Relaxed point defects in InGa7N8 (Cm)

Each is one defect in a periodic cell, named by the atoms that it adds and removes. Nearby atoms may have rearranged, and its site needn't be the most stable one. Unless it was free, the lattice is the bulk crystal's, which may come from another functional.

One N vacancy (Ga28In4N31, net moment 1 μB), relaxed in r2SCAN:
63
Lattice="-5.2474 6.4548 5.5929 5.2474 6.4548 -5.5929 -5.2614 -6.4548 -5.5981" pbc="T T T"
Ga -0.073 1.557 -8.383
N -0.753 3.183 -7.618
Ga -2.655 -3.223 -7.493
Ga -2.705 3.223 -7.459
Ga -2.611 -0.02 -7.446
N -0.641 -0.042 -7.413
Ga -5.174 -3.272 -5.673
N -3.186 -3.187 -5.6
N -3.15 -0.001 -5.582
N -3.286 3.233 -5.577
In -0.016 3.221 -5.62
N 2.105 3.218 -5.596
Ga -5.281 3.28 -5.573
Ga -0.05 6.45 -5.595
N 1.936 6.426 -5.59
In -5.372 -6.101 -5.443
N -5.917 -1.787 -4.627
Ga -2.598 -1.594 -4.622
N -0.693 1.521 -4.594
Ga -2.636 1.615 -4.634
N -5.941 1.715 -4.605
N -5.926 4.85 -4.627
Ga 2.641 4.838 -4.645
Ga -2.677 4.866 -4.642
N -0.726 4.929 -4.628
Ga -5.266 -1.651 -2.814
N -3.301 -1.627 -2.783
Ga -5.267 1.617 -2.8
N -3.301 1.62 -2.783
Ga -0.016 1.601 -2.789
Ga -5.272 4.821 -2.812
N -3.309 4.814 -2.774
Ga -0.022 4.875 -2.833
N 1.952 4.856 -2.797
N -3.339 8.074 -2.801
Ga -0.049 8.06 -2.773
N 1.912 8.042 -2.729
N -5.958 3.221 -1.975
N -0.75 6.452 -1.974
Ga -7.887 0.002 -1.852
N -5.904 -0.019 -1.887
Ga -2.673 -0.001 -1.868
N -0.727 0.034 -1.89
Ga -2.585 3.214 -1.869
N -0.626 3.257 -1.926
Ga -2.693 6.441 -1.876
Ga -2.613 9.68 -1.873
N -0.647 9.69 -1.853
N -8.457 0.023 0.01
In -5.23 3.233 0.006
N -3.082 3.156 0.032
N -3.254 6.428 0.023
In -0.008 6.437 -0.005
Ga -5.247 6.443 0.053
Ga -7.871 1.619 0.942
N -5.935 1.525 1.001
Ga -2.663 1.526 1.031
Ga -2.601 4.798 0.971
Ga -2.619 8.063 0.96
N -5.907 4.932 1.05
N -3.29 4.849 2.818
N -3.293 8.058 2.807
Ga -5.26 4.885 2.872
